Relaxed point defects in W4Se11In3 (P321)

Each is one defect in a periodic cell, named by the atoms that it adds and removes. Nearby atoms may have rearranged, and its site needn't be the most stable one. Unless it was free, the lattice is the bulk crystal's, which may come from another functional.

One interstitial Se atom (In18Se67W24, charge +2), relaxed in r2SCAN+rVV10:
109
Lattice="10.0106 5.7796 0 0 11.5593 0 0 0 22.3302" pbc="T T T"
Se 1.654 0.986 1.582
Se 3.325 3.868 1.58
Se 6.664 3.865 1.58
Se 1.644 6.751 1.573
Se 4.99 6.764 1.564
Se 8.337 6.754 1.576
Se 9.998 9.649 1.584
Se 3.324 9.659 1.57
Se 6.669 9.658 1.574
Se 4.992 12.537 1.583
Se 8.326 12.541 1.583
Se 10.002 15.429 1.581
W 3.323 1.944 3.233
W 1.656 4.829 3.233
W 4.996 4.836 3.222
W 8.33 4.83 3.23
W 3.305 7.733 3.209
W 6.668 7.729 3.213
W 9.995 7.724 3.234
W 1.662 10.619 3.228
W 4.995 10.608 3.229
W 8.332 10.617 3.235
W 6.658 13.502 3.235
W 9.997 13.502 3.23
Se 4.983 6.785 4.819
Se 1.653 0.986 4.88
Se 3.335 3.873 4.878
Se 6.661 3.871 4.884
Se 1.655 6.755 4.876
Se 8.321 6.754 4.875
Se 3.325 9.647 4.879
Se 6.67 9.647 4.877
Se 10 9.648 4.888
Se 0 9.652 4.87
Se 4.989 12.528 4.876
Se 8.328 12.547 4.883
Se 5.325 5.951 7.857
Se 8.927 11.444 8.349
Se 5.749 13.314 8.283
Se 9.035 15.18 8.254
Se 2.129 3.792 8.413
Se 2.213 7.715 8.442
Se 8.923 7.694 8.442
Se 5.563 9.601 8.438
Se 2.254 11.532 8.354
In 7.608 5.586 8.956
In 4.574 3.844 9.13
In 4.455 11.555 9.748
In 1.14 1.808 9.804
In 1.092 5.776 9.768
In 4.471 7.631 9.766
In 7.775 9.62 9.8
In 1.135 9.666 9.804
In 7.889 13.381 9.805
Se 6.34 4.657 11.233
In 1.172 1.835 12.544
In 1.121 5.819 12.523
In 4.461 11.596 12.52
In 4.509 7.659 12.565
In 7.803 9.641 12.554
In 1.15 9.678 12.588
In 7.918 13.425 12.583
In 4.659 3.94 13.401
In 7.68 5.642 13.422
Se 2.182 3.844 13.887
Se 2.25 7.712 13.898
Se 8.976 7.756 13.948
Se 5.57 9.662 13.871
Se 8.982 11.473 13.984
Se 2.298 11.567 13.983
Se 5.742 13.313 14.057
Se 9.069 15.205 14.16
Se 5.403 6.109 14.547
Se 0.003 1.915 17.434
Se 1.659 4.808 17.435
Se 8.328 4.812 17.441
Se 3.341 7.69 17.432
Se 6.668 7.698 17.433
Se 1.656 10.573 17.428
Se 4.996 10.593 17.43
Se 8.33 10.575 17.434
Se 3.331 13.473 17.426
Se 6.681 13.475 17.447
Se 10.007 13.468 17.428
Se 4.992 4.777 17.469
W 3.318 3.832 19.092
W 1.668 6.732 19.08
W 5.003 6.726 19.083
W 8.34 6.737 19.082
W 3.333 9.619 19.076
W 6.664 9.623 19.081
W 10.004 9.619 19.08
W 1.668 12.503 19.076
W 5.001 12.513 19.081
W 8.344 12.504 19.083
W 6.675 15.394 19.098
W 10.003 15.395 19.077
Se 0.001 1.913 20.73
Se 1.655 4.808 20.735
Se 4.995 4.799 20.74
Se 3.335 7.695 20.73
Se 6.669 7.696 20.732
Se 1.661 10.578 20.726
Se 4.996 10.586 20.729
Se 8.335 10.579 20.733
Se 3.328 13.465 20.734
Se 6.674 13.465 20.738
Se 10.009 13.474 20.731
Se 8.342 16.369 20.735

One interstitial Se atom (In18Se67W24, charge -2), relaxed in r2SCAN+rVV10:
109
Lattice="10.0106 5.7796 0 0 11.5593 0 0 0 22.3302" pbc="T T T"
Se 1.641 0.979 1.621
Se 3.319 3.866 1.622
Se 6.655 3.864 1.624
Se 1.64 6.752 1.627
Se 4.979 6.762 1.625
Se 8.316 6.752 1.624
Se 3.309 9.644 1.626
Se 6.658 9.646 1.624
Se 9.987 9.649 1.625
Se 4.98 12.53 1.623
Se 8.317 12.541 1.631
Se 9.994 15.426 1.629
W 3.309 1.936 3.272
W 1.647 4.824 3.276
W 4.99 4.834 3.271
W 8.321 4.825 3.277
W 3.305 7.719 3.278
W 6.649 7.72 3.276
W 9.982 7.722 3.272
W 1.649 10.618 3.281
W 4.982 10.598 3.272
W 8.321 10.614 3.28
W 6.642 13.501 3.279
W 9.987 13.5 3.281
Se 1.637 0.99 4.93
Se 3.331 3.866 4.917
Se 6.652 3.868 4.937
Se 1.642 6.744 4.931
Se 8.316 6.748 4.926
Se 4.977 6.762 4.928
Se 3.313 9.644 4.939
Se 6.659 9.645 4.928
Se 9.989 9.644 4.936
Se 4.971 12.517 4.917
Se 8.312 12.544 4.933
Se 9.998 15.429 4.933
Se 2.283 11.456 8.143
Se 5.472 13.547 8.06
Se 2.276 3.695 8.164
Se 8.953 7.613 8.412
Se 2.122 7.674 8.406
Se 5.548 9.593 8.401
Se 8.868 11.452 8.404
Se 8.944 15.29 8.405
Se 5.589 5.831 8.456
In 1.265 1.713 9.633
In 4.451 3.815 9.647
In 1.21 5.52 9.601
In 4.393 11.635 9.578
In 7.528 13.406 9.592
In 7.87 5.64 9.743
In 7.777 9.509 9.734
In 4.306 7.735 9.758
In 0.461 8.497 10.407
Se 1.852 10.435 11.29
In 7.99 13.54 12.343
In 1.127 5.909 12.365
In 4.467 11.734 12.423
In 1.293 1.96 12.454
In 4.521 3.901 12.461
In 7.925 5.735 12.516
In 4.369 7.786 12.521
In 7.799 9.586 12.487
In 1.318 9.856 13.69
Se 2.299 3.994 13.815
Se 5.642 5.87 13.797
Se 9.032 7.7 13.822
Se 5.536 9.741 13.796
Se 8.93 11.554 13.771
Se 5.744 13.598 13.805
Se 8.803 15.399 14.126
Se 2.315 7.523 14.159
Se 2.531 12.033 14.369
Se 0.022 1.968 17.407
Se 3.352 1.982 17.409
Se 1.68 4.865 17.406
Se 5.012 4.852 17.407
Se 8.348 4.87 17.42
Se 0.013 7.746 17.403
Se 3.365 7.749 17.424
Se 6.687 7.746 17.402
Se 1.672 10.626 17.421
Se 5.012 10.645 17.407
Se 8.349 10.63 17.403
Se 6.69 13.528 17.405
W 1.687 1.005 19.06
W 0.014 3.895 19.058
W 3.347 3.899 19.067
W 6.684 3.893 19.063
W 1.683 6.787 19.062
W 5.027 6.779 19.066
W 8.358 6.791 19.065
W 0.003 9.669 19.067
W 3.352 9.674 19.068
W 6.682 9.673 19.059
W 5.018 12.569 19.06
W 8.356 12.559 19.056
Se 0.019 1.97 20.713
Se 3.349 1.969 20.716
Se 1.676 4.861 20.715
Se 5.018 4.854 20.719
Se 8.35 4.861 20.717
Se 0.009 7.743 20.713
Se 3.353 7.746 20.717
Se 6.688 7.751 20.716
Se 1.677 10.636 20.714
Se 5.018 10.642 20.715
Se 8.352 10.634 20.708
Se 6.689 13.524 20.712

One interstitial Se atom (In18Se67W24, charge -4), relaxed in r2SCAN+rVV10:
109
Lattice="10.0106 5.7796 0 0 11.5593 0 0 0 22.3302" pbc="T T T"
Se 0.027 3.818 1.44
Se 1.764 12.547 1.424
Se 6.856 15.359 1.44
Se 3.442 3.796 1.502
Se 5.107 6.679 1.529
Se 8.425 6.686 1.529
Se 6.681 9.594 1.546
Se 5.101 12.484 1.504
Se 8.45 12.458 1.484
Se 1.772 6.663 1.558
Se 0.208 9.563 1.579
Se 3.375 9.489 1.982
W 0.119 1.942 3.111
W 1.671 4.708 3.131
W 5.217 4.722 3.115
W 6.801 13.48 3.114
W 0.09 7.569 3.201
W 6.747 7.65 3.194
W 8.394 10.538 3.152
W 3.404 13.439 3.16
W 8.491 16.271 3.158
W 5.165 10.701 3.271
W 1.664 10.869 3.269
W 3.47 7.278 3.371
Se 0.016 3.797 4.808
Se 3.457 3.819 4.754
Se 8.482 6.681 4.773
Se 0.163 9.54 4.835
Se 8.392 12.457 4.815
Se 5.199 12.663 4.839
Se 6.851 15.338 4.811
Se 1.658 1.193 4.918
Se 1.606 6.461 4.872
Se 5.311 6.452 4.865
Se 6.756 9.578 4.861
Se 3.384 10.524 5.16
Se 3.499 8.355 5.765
Se 5.063 6.058 8.278
Se 8.637 7.971 8.402
Se 5.289 9.868 8.435
Se 1.952 4.078 8.468
Se 1.537 8.072 8.463
Se 8.576 11.858 8.499
Se 5.307 13.706 8.508
Se 1.908 11.736 8.571
Se 8.358 15.934 8.648
In 3.875 7.981 9.667
In 0.789 2.165 9.829
In 4.21 4.145 9.79
In 0.805 5.996 9.836
In 7.515 9.859 9.802
In 4.183 11.76 9.829
In 7.536 13.824 9.896
In 7.102 6.436 10.043
In 0.568 9.98 10.034
In 4.822 7.646 12.295
In 0.994 2.025 12.593
In 4.475 4.015 12.575
In 8.137 5.658 12.626
In 1.111 5.886 12.595
In 7.764 9.706 12.557
In 4.373 11.649 12.578
In 1.161 9.558 12.731
In 7.791 13.638 12.683
Se 2.227 3.922 13.912
Se 2.526 7.64 13.864
Se 5.505 9.697 13.86
Se 5.491 13.579 13.94
Se 5.742 5.797 13.962
Se 8.84 7.862 14.041
Se 8.884 11.639 13.952
Se 2.154 11.674 13.951
Se 9.05 15.27 14.288
Se 0.083 1.871 17.366
Se 5.064 4.749 17.374
Se 1.726 4.768 17.371
Se 0.073 7.65 17.366
Se 3.409 7.649 17.379
Se 6.736 7.65 17.364
Se 1.723 10.532 17.371
Se 8.403 10.53 17.375
Se 5.07 10.552 17.367
Se 3.395 13.432 17.362
Se 6.751 13.429 17.36
Se 8.394 16.34 17.392
W 0.072 3.789 19.025
W 3.393 3.796 19.024
W 1.735 6.682 19.027
W 5.076 6.681 19.024
W 8.417 6.711 19.026
W 0.062 9.576 19.024
W 3.405 9.587 19.02
W 6.731 9.571 19.022
W 1.733 12.461 19.025
W 5.077 12.474 19.015
W 8.411 12.47 19.019
W 6.734 15.342 19.026
Se 0.078 1.873 20.689
Se 1.731 4.758 20.686
Se 5.069 4.755 20.677
Se 0.066 7.651 20.68
Se 3.406 7.657 20.674
Se 6.738 7.653 20.68
Se 1.733 10.536 20.679
Se 5.068 10.549 20.679
Se 8.4 10.539 20.673
Se 3.401 13.431 20.68
Se 6.743 13.421 20.68
Se 8.407 16.329 20.678

One interstitial Se atom (In18Se67W24, charge -1, atomic moments summing to 0.5 μB), relaxed in r2SCAN+rVV10:
109
Lattice="10.0106 5.7796 0 0 11.5593 0 0 0 22.3302" pbc="T T T"
Se 1.619 1.06 1.584
Se 3.296 3.944 1.59
Se 6.626 3.94 1.597
Se 1.62 6.829 1.591
Se 4.957 6.838 1.597
Se 8.284 6.828 1.591
Se 3.297 9.722 1.595
Se 6.629 9.722 1.604
Se 9.957 9.727 1.591
Se 4.96 12.606 1.598
Se 8.287 12.612 1.597
Se 9.967 15.504 1.59
W 3.29 2.018 3.24
W 1.62 4.897 3.241
W 4.96 4.912 3.246
W 8.294 4.902 3.245
W 3.285 7.796 3.247
W 9.951 7.8 3.233
W 1.628 10.693 3.236
W 9.958 13.575 3.238
W 6.624 7.796 3.253
W 4.96 10.682 3.255
W 8.295 10.688 3.254
W 6.621 13.576 3.253
Se 1.607 1.069 4.872
Se 3.298 3.943 4.894
Se 6.622 3.945 4.902
Se 1.608 6.821 4.88
Se 4.952 6.837 4.904
Se 8.294 6.823 4.895
Se 3.287 9.719 4.904
Se 6.634 9.721 4.911
Se 9.964 9.716 4.903
Se 4.95 12.608 4.903
Se 8.292 12.619 4.904
Se 9.983 15.506 4.883
Se 2.285 11.655 7.985
Se 2.412 7.383 8.147
Se 8.61 15.287 8.101
Se 8.777 7.663 8.339
Se 2.236 3.756 8.391
Se 5.537 5.751 8.491
Se 8.897 11.455 8.473
Se 5.557 13.344 8.492
Se 5.412 9.679 8.571
In 1.077 9.498 8.654
In 1.057 1.776 9.649
In 1.156 5.693 9.745
In 7.838 5.653 9.721
In 4.453 3.746 9.777
In 7.696 9.543 9.826
In 7.785 13.415 9.794
In 4.38 7.694 9.876
In 4.127 11.576 9.979
Se 1.532 9.961 11.131
In 1.48 1.542 12.385
In 4.565 3.668 12.54
In 8.005 5.548 12.494
In 1.258 5.613 12.517
In 4.56 7.569 12.65
In 7.94 9.366 12.587
In 7.915 13.353 12.568
In 4.687 11.28 12.694
In 1.276 9.418 13.605
Se 2.317 3.642 13.838
Se 9.213 7.43 13.798
Se 5.759 5.593 13.864
Se 9.03 11.387 13.859
Se 5.706 13.352 13.948
Se 5.805 9.34 14.12
Se 2.458 7.246 14.21
Se 8.809 15.239 14.184
Se 2.55 11.543 14.288
Se 0.005 2.026 17.418
Se 3.337 2.027 17.413
Se 1.666 4.922 17.413
Se 5.001 4.911 17.42
Se 8.339 4.929 17.432
Se 0.003 7.803 17.419
Se 3.353 7.815 17.439
Se 6.679 7.8 17.416
Se 1.653 10.679 17.441
Se 4.999 10.701 17.42
Se 8.333 10.686 17.419
Se 6.683 13.588 17.424
W 1.671 1.061 19.07
W 0.001 3.952 19.068
W 3.333 3.951 19.069
W 6.673 3.953 19.074
W 1.673 6.843 19.072
W 5.015 6.839 19.077
W 8.346 6.849 19.079
W 3.339 9.736 19.083
W 6.668 9.726 19.07
W 5.008 12.625 19.069
W 8.345 12.616 19.07
W 10.001 15.505 19.084
Se 0.007 2.029 20.725
Se 3.337 2.026 20.72
Se 1.666 4.916 20.72
Se 5.001 4.911 20.725
Se 8.336 4.919 20.731
Se 0 7.797 20.727
Se 3.342 7.804 20.728
Se 6.675 7.807 20.729
Se 1.663 10.695 20.729
Se 5.008 10.701 20.726
Se 8.34 10.689 20.719
Se 6.677 13.583 20.722

In in place of one W atom (In19Se66W23, charge -1, atomic moments summing to 1.7 μB), relaxed in r2SCAN+rVV10:
108
Lattice="10.0106 5.7796 0 0 11.5593 0 0 0 22.3302" pbc="T T T"
Se 3.315 3.829 1.628
Se 0.002 4.005 1.613
Se 8.172 6.637 1.613
Se 4.921 6.697 1.595
Se 1.654 6.79 1.598
Se 3.404 9.584 1.585
Se 1.813 12.435 1.599
Se 5.059 12.469 1.6
Se 8.34 12.593 1.592
Se 6.603 15.362 1.597
Se 6.729 9.594 1.662
Se 0.004 9.682 1.656
In 0.004 1.914 3.288
W 4.969 4.791 3.275
W 1.719 4.913 3.275
W 6.516 7.624 3.278
W 3.308 7.707 3.274
W 1.805 10.512 3.273
W 5.028 10.559 3.276
W 8.345 10.744 3.279
W 3.461 13.464 3.27
W 6.665 13.462 3.275
W 10.003 13.513 3.274
W 8.215 16.267 3.278
Se 3.321 3.828 4.916
Se 1.651 6.786 4.946
Se 6.734 9.595 4.89
Se 0.013 9.681 4.891
Se 1.814 12.441 4.942
Se 5.055 12.464 4.944
Se 0.004 4.013 4.956
Se 8.158 6.626 4.954
Se 4.914 6.7 4.953
Se 3.403 9.584 4.969
Se 8.338 12.603 4.958
Se 6.601 15.36 4.96
Se 2.226 3.851 8.396
Se 5.568 5.778 8.399
Se 2.228 7.715 8.402
Se 8.901 7.708 8.387
Se 5.56 9.633 8.388
Se 2.23 11.552 8.395
Se 8.898 11.559 8.4
Se 5.56 13.487 8.403
Se 8.9 15.406 8.398
In 1.11 1.921 9.752
In 4.45 3.854 9.761
In 1.115 5.776 9.753
In 7.794 5.777 9.754
In 4.453 7.708 9.756
In 1.114 9.637 9.766
In 7.787 9.627 9.753
In 4.449 11.551 9.76
In 7.784 13.483 9.765
In 1.113 1.923 12.533
In 4.446 3.853 12.539
In 1.112 5.774 12.534
In 7.789 5.778 12.536
In 4.451 7.703 12.536
In 1.107 9.628 12.545
In 7.789 9.63 12.534
In 4.45 11.558 12.54
In 7.786 13.483 12.544
Se 2.224 3.849 13.908
Se 5.567 5.782 13.908
Se 2.223 7.701 13.906
Se 8.899 7.706 13.906
Se 5.568 9.629 13.907
Se 2.224 11.563 13.907
Se 8.902 11.559 13.909
Se 5.557 13.488 13.91
Se 8.897 15.411 13.915
Se 0.01 1.922 17.425
Se 1.663 4.818 17.42
Se 5.001 4.804 17.418
Se 8.339 4.823 17.42
Se 0.001 7.702 17.41
Se 3.347 7.702 17.419
Se 6.677 7.701 17.412
Se 1.664 10.586 17.42
Se 5.002 10.6 17.419
Se 8.34 10.583 17.42
Se 3.336 13.481 17.413
Se 6.684 13.481 17.419
W 0.002 3.849 19.074
W 3.334 3.847 19.067
W 1.671 6.742 19.066
W 5.012 6.735 19.066
W 8.344 6.743 19.073
W 3.338 9.629 19.068
W 6.672 9.627 19.066
W 1.674 12.514 19.072
W 5.007 12.523 19.067
W 8.348 12.513 19.066
W 6.676 15.409 19.067
W 10.008 15.407 19.066
Se 0.005 1.922 20.73
Se 1.67 4.816 20.723
Se 5.005 4.809 20.719
Se 0.001 7.703 20.719
Se 3.342 7.701 20.717
Se 6.673 7.703 20.722
Se 1.667 10.587 20.723
Se 5.006 10.594 20.72
Se 8.339 10.59 20.723
Se 3.339 13.482 20.723
Se 6.679 13.481 20.717
Se 8.342 16.373 20.723

In in place of one W atom (In19Se66W23, charge -3), relaxed in r2SCAN+rVV10:
108
Lattice="10.0106 5.7796 0 0 11.5593 0 0 0 22.3302" pbc="T T T"
Se 8.187 6.64 1.62
Se 4.933 6.699 1.606
Se 1.657 6.799 1.604
Se 3.393 9.589 1.604
Se 10.006 9.796 1.614
Se 1.802 12.434 1.609
Se 5.056 12.475 1.607
Se 8.33 12.592 1.61
Se 6.603 15.37 1.604
Se 3.301 3.825 1.654
Se 6.704 9.604 1.659
Se 10.007 15.444 1.655
W 4.971 4.792 3.284
W 1.698 4.935 3.284
W 3.319 7.704 3.283
W 6.526 7.654 3.283
In 9.998 7.703 3.279
W 1.767 10.493 3.282
W 5.025 10.566 3.286
W 8.306 10.731 3.284
W 3.461 13.44 3.283
W 6.651 13.482 3.286
W 10.005 13.515 3.282
W 8.234 16.261 3.285
Se 3.307 3.826 4.911
Se 6.715 9.601 4.902
Se 0.004 9.665 4.908
Se 1.789 12.443 4.938
Se 8.178 6.635 4.953
Se 4.929 6.706 4.957
Se 1.655 6.795 4.956
Se 3.391 9.588 4.97
Se 10.004 9.796 4.959
Se 5.054 12.469 4.96
Se 8.331 12.596 4.955
Se 6.606 15.371 4.972
Se 8.94 7.696 8.331
Se 5.594 9.608 8.349
Se 2.266 11.53 8.283
Se 2.244 3.85 8.382
Se 5.576 5.766 8.358
Se 2.236 7.695 8.368
Se 8.92 11.545 8.35
Se 5.584 13.483 8.366
Se 8.901 15.403 8.37
In 1.154 1.883 9.702
In 4.474 3.845 9.743
In 1.118 5.769 9.737
In 7.802 5.789 9.712
In 4.461 7.697 9.717
In 1.136 9.649 9.705
In 7.823 9.611 9.714
In 4.462 11.538 9.701
In 7.805 13.464 9.73
In 1.074 1.946 12.486
In 4.431 3.855 12.517
In 1.104 5.769 12.514
In 7.77 5.779 12.494
In 4.44 7.698 12.498
In 1.105 9.635 12.486
In 7.765 9.639 12.493
In 4.419 11.577 12.48
In 7.772 13.486 12.503
Se 2.214 3.842 13.901
Se 5.559 5.784 13.891
Se 2.214 7.708 13.877
Se 8.862 7.705 13.886
Se 5.535 9.641 13.865
Se 2.197 11.575 13.866
Se 8.887 11.562 13.884
Se 5.548 13.478 13.885
Se 8.898 15.414 13.873
Se 5.006 4.806 17.448
Se 8.344 4.822 17.449
Se 0.005 7.704 17.439
Se 3.35 7.703 17.448
Se 6.681 7.703 17.441
Se 1.669 10.588 17.45
Se 5.007 10.6 17.448
Se 8.345 10.584 17.45
Se 3.339 13.482 17.442
Se 6.686 13.483 17.448
Se 0.013 1.923 17.455
Se 1.668 4.819 17.451
W 3.339 3.846 19.097
W 0.005 3.85 19.105
W 1.674 6.744 19.097
W 5.016 6.737 19.096
W 8.347 6.743 19.103
W 0.002 9.627 19.096
W 3.341 9.631 19.099
W 6.676 9.628 19.096
W 1.678 12.516 19.103
W 5.009 12.525 19.097
W 8.353 12.515 19.096
W 6.681 15.41 19.098
Se 3.345 7.702 20.75
Se 6.682 13.482 20.75
Se 0.008 1.922 20.763
Se 1.674 4.817 20.758
Se 5.009 4.81 20.754
Se 0.005 7.702 20.756
Se 6.677 7.704 20.758
Se 1.672 10.589 20.758
Se 5.009 10.597 20.756
Se 8.344 10.592 20.758
Se 3.342 13.482 20.759
Se 8.346 16.374 20.758

In in place of one W atom (In19Se66W23, charge -2, atomic moments summing to 0.8 μB), relaxed in r2SCAN+rVV10:
108
Lattice="10.0106 5.7796 0 0 11.5593 0 0 0 22.3302" pbc="T T T"
Se 3.305 3.827 1.647
Se 0.002 4.026 1.619
Se 8.182 6.631 1.625
Se 4.922 6.7 1.606
Se 1.657 6.804 1.606
Se 3.39 9.597 1.606
Se 1.795 12.439 1.605
Se 5.05 12.472 1.607
Se 8.326 12.602 1.607
Se 6.602 15.369 1.607
Se 10.009 15.44 1.649
Se 6.723 9.593 1.673
W 4.966 4.793 3.285
W 1.71 4.935 3.284
W 6.523 7.621 3.286
W 3.316 7.715 3.284
In 10.009 7.699 3.28
W 1.754 10.496 3.283
W 5.026 10.566 3.285
W 8.333 10.753 3.287
W 3.455 13.45 3.281
W 6.641 13.477 3.286
W 10.001 13.518 3.283
W 8.242 16.251 3.286
Se 3.311 3.826 4.915
Se 8.176 6.625 4.948
Se 6.731 9.593 4.894
Se 0.007 9.66 4.914
Se 1.786 12.45 4.946
Se 0.003 4.026 4.956
Se 4.916 6.704 4.96
Se 1.654 6.798 4.956
Se 3.389 9.596 4.967
Se 5.046 12.467 4.959
Se 8.325 12.609 4.96
Se 6.602 15.369 4.97
Se 8.909 7.7 8.342
Se 2.237 11.546 8.323
Se 2.238 3.853 8.371
Se 5.572 5.767 8.359
Se 2.237 7.698 8.367
Se 5.573 9.623 8.361
Se 8.912 11.551 8.357
Se 5.577 13.489 8.368
Se 8.903 15.405 8.363
In 1.123 1.908 9.701
In 4.463 3.849 9.734
In 1.118 5.77 9.729
In 7.795 5.776 9.715
In 4.461 7.695 9.722
In 1.128 9.635 9.715
In 7.806 9.621 9.715
In 4.449 11.55 9.708
In 7.801 13.474 9.727
In 1.11 1.916 12.487
In 4.445 3.851 12.513
In 1.103 5.776 12.51
In 7.779 5.778 12.5
In 4.445 7.703 12.504
In 1.11 9.63 12.498
In 7.784 9.632 12.497
In 4.443 11.556 12.492
In 7.781 13.481 12.506
Se 2.217 3.843 13.877
Se 5.56 5.784 13.886
Se 2.218 7.703 13.881
Se 8.896 7.705 13.871
Se 5.562 9.634 13.873
Se 2.224 11.561 13.875
Se 8.891 11.559 13.886
Se 5.553 13.477 13.88
Se 8.898 15.411 13.876
Se 1.667 4.818 17.448
Se 5.005 4.806 17.446
Se 8.343 4.822 17.447
Se 0.004 7.703 17.438
Se 3.349 7.703 17.446
Se 6.68 7.702 17.44
Se 1.668 10.588 17.447
Se 5.006 10.599 17.446
Se 8.344 10.584 17.447
Se 3.338 13.481 17.44
Se 6.685 13.482 17.446
Se 0.012 1.923 17.453
W 0.004 3.85 19.103
W 3.338 3.847 19.095
W 1.674 6.742 19.094
W 5.015 6.736 19.094
W 8.347 6.743 19.101
W 0.001 9.628 19.094
W 3.341 9.63 19.096
W 6.675 9.627 19.094
W 1.677 12.515 19.101
W 5.009 12.523 19.094
W 8.351 12.514 19.094
W 6.68 15.41 19.096
Se 3.344 7.702 20.747
Se 6.681 13.482 20.747
Se 0.007 1.922 20.761
Se 1.673 4.817 20.754
Se 5.008 4.81 20.751
Se 0.004 7.702 20.751
Se 6.676 7.703 20.754
Se 1.671 10.588 20.755
Se 5.009 10.595 20.751
Se 8.343 10.591 20.754
Se 3.342 13.482 20.755
Se 8.345 16.373 20.754

In in place of one Se atom (In19Se65W24, charge +1), relaxed in r2SCAN+rVV10:
108
Lattice="10.0106 5.7796 0 0 11.5593 0 0 0 22.3302" pbc="T T T"
Se 1.773 6.683 1.545
Se 5.116 6.694 1.546
Se 8.442 6.696 1.549
Se 6.791 9.588 1.548
Se 5.123 12.481 1.543
Se 0.105 3.81 1.55
Se 3.45 3.811 1.55
Se 0.111 9.588 1.562
Se 3.448 9.586 1.554
Se 1.775 12.484 1.556
Se 8.452 12.479 1.552
Se 6.785 15.37 1.553
W 0.085 1.891 3.2
W 1.777 4.762 3.208
W 5.118 4.772 3.206
W 0.118 7.647 3.202
W 3.438 7.639 3.19
W 6.778 7.665 3.206
W 1.781 10.556 3.202
W 5.133 10.561 3.194
W 8.453 10.553 3.207
W 3.466 13.448 3.196
W 6.784 13.446 3.205
W 8.442 16.339 3.208
Se 5.11 6.699 4.848
Se 0.102 9.576 4.846
Se 3.48 9.565 4.821
Se 1.777 12.52 4.827
Se 8.451 12.482 4.85
Se 0.104 3.81 4.864
Se 3.457 3.809 4.859
Se 1.78 6.679 4.863
Se 8.439 6.699 4.863
Se 6.791 9.59 4.859
Se 5.126 12.477 4.856
Se 6.781 15.368 4.866
In 1.897 10.565 7.081
Se 5.401 5.883 8.408
Se 8.739 11.632 8.371
Se 2.067 3.808 8.509
Se 8.86 7.767 8.526
Se 5.259 9.839 8.503
Se 5.29 13.528 8.513
Se 8.899 15.563 8.592
Se 1.963 7.931 8.697
In 0.889 5.76 9.84
In 7.593 5.906 9.843
In 4.318 7.793 9.832
In 7.605 9.74 9.776
In 7.625 13.536 9.77
In 1.126 1.739 9.912
In 4.306 3.988 9.853
In 3.953 11.698 9.924
In 1.044 10.002 10.157
In 4.315 3.986 12.629
In 0.952 5.853 12.617
In 7.622 5.9 12.623
In 4.316 7.802 12.607
In 7.631 9.746 12.567
In 7.644 13.59 12.552
In 0.988 1.998 12.697
In 4.238 11.673 12.714
In 0.987 9.786 12.921
Se 8.728 11.676 13.946
Se 2.099 3.962 13.994
Se 5.417 5.907 14.009
Se 2.108 7.735 14.014
Se 8.724 7.837 13.974
Se 5.43 9.724 13.966
Se 5.44 13.611 13.959
Se 8.664 15.507 14.012
Se 2.093 11.736 14.219
Se 0.063 1.892 17.397
Se 1.718 4.796 17.406
Se 5.055 4.774 17.4
Se 0.052 7.675 17.394
Se 3.402 7.674 17.403
Se 6.726 7.674 17.391
Se 1.715 10.545 17.413
Se 5.053 10.574 17.405
Se 8.392 10.554 17.397
Se 3.389 13.455 17.393
Se 6.737 13.453 17.398
Se 8.394 16.354 17.41
W 0.055 3.819 19.047
W 3.388 3.82 19.048
W 1.724 6.717 19.05
W 5.065 6.705 19.047
W 8.398 6.718 19.049
W 6.724 9.599 19.046
W 1.727 12.485 19.047
W 5.061 12.497 19.048
W 8.401 12.485 19.046
W 6.729 15.379 19.05
W 0.048 9.596 19.056
W 3.394 9.598 19.055
Se 0.06 1.894 20.697
Se 1.721 4.787 20.697
Se 5.058 4.78 20.698
Se 0.053 7.67 20.701
Se 3.398 7.67 20.7
Se 6.728 7.675 20.697
Se 1.721 10.56 20.702
Se 5.061 10.569 20.699
Se 8.395 10.559 20.695
Se 3.391 13.454 20.697
Se 6.733 13.452 20.696
Se 8.392 16.349 20.701
